Relaxed structures from a DFT study of the aqueous equilibrium [Ni(C2H8N2)(H2O)4]²⁺ + C2H8N2 ⇌ [Ni(C2H8N2)2(H2O)2]²⁺ + 2 H2O; ligand, in any protonation state: ethylenediamine

They can include metastable forms and fragments. Learned potentials proposed many of the starting structures.

A dissolved species (4 C, 20 H, 4 N, 1 Ni and 2 O atoms, charge +2, triplet), relaxed in B3LYP-D4 in a continuum of water:
31
pbc="F F F"
Ni 0.486 0.049 0.181
N 0.867 -1.839 -0.688
C -0.096 -2.804 -0.115
C -1.452 -2.127 0.037
N -1.288 -0.891 0.829
H 0.735 -1.771 -1.7
H 1.826 -2.162 -0.548
H 0.28 -3.111 0.873
H -0.191 -3.711 -0.734
H -1.84 -1.844 -0.954
H -2.175 -2.821 0.495
H -2.113 -0.294 0.743
H -1.199 -1.117 1.823
N -0.405 0.9 -1.536
C -0.546 2.353 -1.298
C -0.949 2.584 0.152
N 0.028 1.92 1.039
H 0.126 0.726 -2.391
H -1.324 0.476 -1.683
H -1.282 2.813 -1.976
H 0.429 2.824 -1.493
H -1.937 2.136 0.341
H -1.026 3.664 0.357
H -0.34 1.85 1.989
H 0.883 2.479 1.101
O 2.414 0.841 -0.468
O 1.565 -0.575 1.971
H 2.641 0.601 -1.38
H 3.132 0.473 0.072
H 1.468 -1.516 2.187
H 1.283 -0.109 2.775

A dissolved species (4 C, 18 H, 4 N, 1 Ni and 1 O atoms, charge +2, triplet), relaxed in B3LYP-D4 in a continuum of water:
28
pbc="F F F"
Ni -0.532 0.285 -0.243
N 0.029 -1.218 1.054
C 0.356 -0.581 2.349
C -0.653 0.526 2.626
N -0.676 1.459 1.476
H -0.751 -1.872 1.166
H 0.819 -1.768 0.709
H 0.36 -1.311 3.173
H 1.368 -0.155 2.268
H -1.661 0.096 2.732
H -0.405 1.042 3.566
H -1.513 2.046 1.509
H 0.121 2.1 1.529
N -0.43 -0.699 -2.083
C 0.75 -0.195 -2.822
C 1.88 0.056 -1.835
N 1.38 0.939 -0.76
H -0.328 -1.702 -1.9
H -1.276 -0.603 -2.649
H 0.464 0.75 -3.309
H 1.072 -0.897 -3.607
H 2.752 0.488 -2.35
H 2.194 -0.893 -1.372
H 2.018 0.942 0.038
H 1.332 1.908 -1.091
O -2.635 0.017 -0.198
H -3.063 0.016 0.673
H -2.972 -0.776 -0.648

A dissolved species (4 C, 22 H, 4 N, 1 Ni and 3 O atoms, charge +2, triplet), relaxed in B3LYP-D4 in a continuum of water:
34
pbc="F F F"
Ni 0.499 0.094 -0.204
N -0.77 -1.568 0.188
C -2.178 -1.499 0.645
C -3.175 -1.23 -0.473
N -3.065 0.121 -1.048
H -0.727 -2.162 -0.645
H -0.239 -2.082 0.895
H -2.463 -2.456 1.112
H -2.261 -0.725 1.424
H -4.185 -1.414 -0.068
H -3.017 -1.96 -1.284
H -3.754 0.233 -1.795
H -3.302 0.822 -0.341
N 1.753 -0.279 1.45
C 3.02 0.452 1.234
C 2.711 1.818 0.637
N 1.884 1.643 -0.574
H 1.292 0.061 2.298
H 1.937 -1.272 1.608
H 3.595 0.565 2.167
H 3.632 -0.134 0.531
H 2.133 2.417 1.358
H 3.647 2.36 0.425
H 2.471 1.371 -1.366
H 1.437 2.524 -0.834
O -0.618 0.546 -1.919
O 1.721 -1.218 -1.43
O -0.63 1.508 0.972
H 1.906 -2.089 -1.044
H -1.336 1.933 0.46
H -1.607 0.429 -1.635
H 1.295 -1.406 -2.281
H -1.078 1.131 1.746
H -0.526 1.467 -2.207

A dissolved species (4 C, 20 H, 4 N, 1 Ni and 2 O atoms, charge +2, triplet), relaxed in B3LYP-D4 in a continuum of water:
31
pbc="F F F"
Ni 0.312 0.291 -0.238
N 1.834 -0.76 0.782
C 1.752 -2.181 0.382
C 0.287 -2.583 0.266
N -0.396 -1.652 -0.653
H 1.681 -0.67 1.789
H 2.77 -0.391 0.604
H 2.273 -2.842 1.092
H 2.244 -2.287 -0.597
H -0.2 -2.505 1.251
H 0.205 -3.631 -0.066
H -1.411 -1.74 -0.57
H -0.166 -1.88 -1.624
N -1.258 1.273 -1.243
C -2.438 1.249 -0.354
C -1.991 1.524 1.076
N -0.935 0.559 1.448
H -1.481 0.852 -2.147
H -0.984 2.24 -1.436
H -3.203 1.98 -0.661
H -2.889 0.246 -0.417
H -2.854 1.476 1.76
H -1.565 2.536 1.144
H -1.352 -0.338 1.706
H -0.427 0.883 2.273
O 1.5 0.26 -2.068
O 1.249 2.221 0.176
H 2.103 2.3 -0.278
H 2.453 0.135 -1.93
H 1.432 1.081 -2.582
H 1.456 2.356 1.115

A dissolved species (4 C, 16 H, 4 N and 1 Ni atoms, charge +2, singlet), relaxed in B3LYP-D4 in a continuum of water:
25
pbc="F F F"
Ni 0 0 0
N 1.28 1.401 -0.367
C 1.348 1.648 -1.832
C 1.234 0.295 -2.506
N 0.064 -0.389 -1.893
H 1.077 2.269 0.138
H 2.193 1.081 -0.023
H 0.495 2.286 -2.105
H 2.277 2.167 -2.108
H 1.117 0.387 -3.595
H 2.125 -0.314 -2.299
H -0.807 -0.036 -2.307
H 0.085 -1.394 -2.094
N -0.089 0.41 1.887
C -0.736 -0.714 2.615
C -1.847 -1.227 1.722
N -1.254 -1.424 0.373
H 0.826 0.626 2.293
H -0.652 1.264 1.988
H 0.024 -1.494 2.77
H -1.112 -0.391 3.596
H -2.646 -0.476 1.632
H -2.285 -2.16 2.106
H -1.987 -1.508 -0.337
H -0.731 -2.307 0.345

A dissolved species (4 C, 16 H, 4 N and 1 Ni atoms, charge +2, singlet), relaxed in B3LYP-D4 in a continuum of water:
25
pbc="F F F"
Ni 0 0 0
N -0.792 -0.69 -1.624
C -1.947 0.159 -2.02
C -1.561 1.591 -1.71
N -1.04 1.599 -0.317
H -1.073 -1.672 -1.546
H -0.069 -0.66 -2.353
H -2.811 -0.147 -1.412
H -2.199 0.021 -3.081
H -0.749 1.923 -2.374
H -2.41 2.28 -1.823
H -1.821 1.592 0.349
H -0.518 2.46 -0.13
N 1.04 -1.599 0.317
C 1.56 -1.591 1.71
C 1.947 -0.159 2.02
N 0.792 0.69 1.624
H 1.821 -1.593 -0.349
H 0.517 -2.46 0.13
H 2.41 -2.28 1.823
H 0.749 -1.923 2.374
H 2.811 0.146 1.412
H 2.199 -0.021 3.081
H 0.069 0.66 2.353
H 1.073 1.672 1.546

A dissolved species with 12 outer waters (4 C, 44 H, 4 N, 1 Ni and 14 O atoms, charge +2, triplet), relaxed in B3LYP-D4 in a continuum of water:
67
pbc="F F F"
Ni -1.121 -0.874 0.182
N 0.095 -2.405 0.989
C -0.188 -3.646 0.242
C -1.685 -3.741 -0.027
N -2.129 -2.513 -0.715
H -0.11 -2.533 1.981
H 1.085 -2.168 0.925
H 0.158 -4.543 0.781
H 0.357 -3.599 -0.713
H -2.229 -3.811 0.927
H -1.91 -4.649 -0.609
H -3.146 -2.429 -0.682
H -1.875 -2.549 -1.705
N -2.427 0.553 -0.659
C -3.664 0.556 0.146
C -3.309 0.428 1.622
N -2.462 -0.766 1.819
H -2.638 0.364 -1.64
H -1.986 1.473 -0.635
H -4.264 1.466 -0.02
H -4.275 -0.306 -0.164
H -4.228 0.389 2.23
H -2.734 1.308 1.943
H -3.041 -1.609 1.848
H -1.981 -0.72 2.72
O 0.225 -0.724 -1.493
O 0.045 0.69 1.098
H 0.802 0.968 0.532
H 1.142 -0.917 -1.179
H 0.249 0.224 -1.789
H 0.473 0.41 1.956
O -0.316 0.803 -4.926
H -0.527 -0.115 -4.626
H -1.139 1.137 -5.315
O 1.876 3.816 1.416
H 2.145 3.41 2.269
H 0.895 3.765 1.426
O 2.538 2.507 3.842
H 3.493 2.435 3.999
H 2.195 2.969 4.623
O 0.31 1.817 -2.441
H 0.078 1.584 -3.372
H -0.359 2.474 -2.131
O 1.327 0 3.341
H 1.759 0.848 3.586
H 2.061 -0.564 2.996
O 2.189 1.745 -0.366
H 2.157 2.551 0.208
H 1.666 1.939 -1.171
O -0.783 -1.699 -3.823
H -0.243 -2.41 -4.201
H -0.345 -1.464 -2.968
O 2.741 -0.937 -0.395
H 3.453 -1.169 -1.035
H 2.721 0.046 -0.349
O 4.743 -1.63 -2.167
H 4.892 -2.589 -2.181
H 4.526 -1.406 -3.085
O 3.309 -1.569 2.217
H 3.196 -1.358 1.257
H 4.203 -1.27 2.44
O -0.868 3.247 1.242
H -1.538 3.4 1.925
H -0.662 2.278 1.272
O -1.353 3.754 -1.404
H -2.304 3.697 -1.585
H -1.265 3.632 -0.427
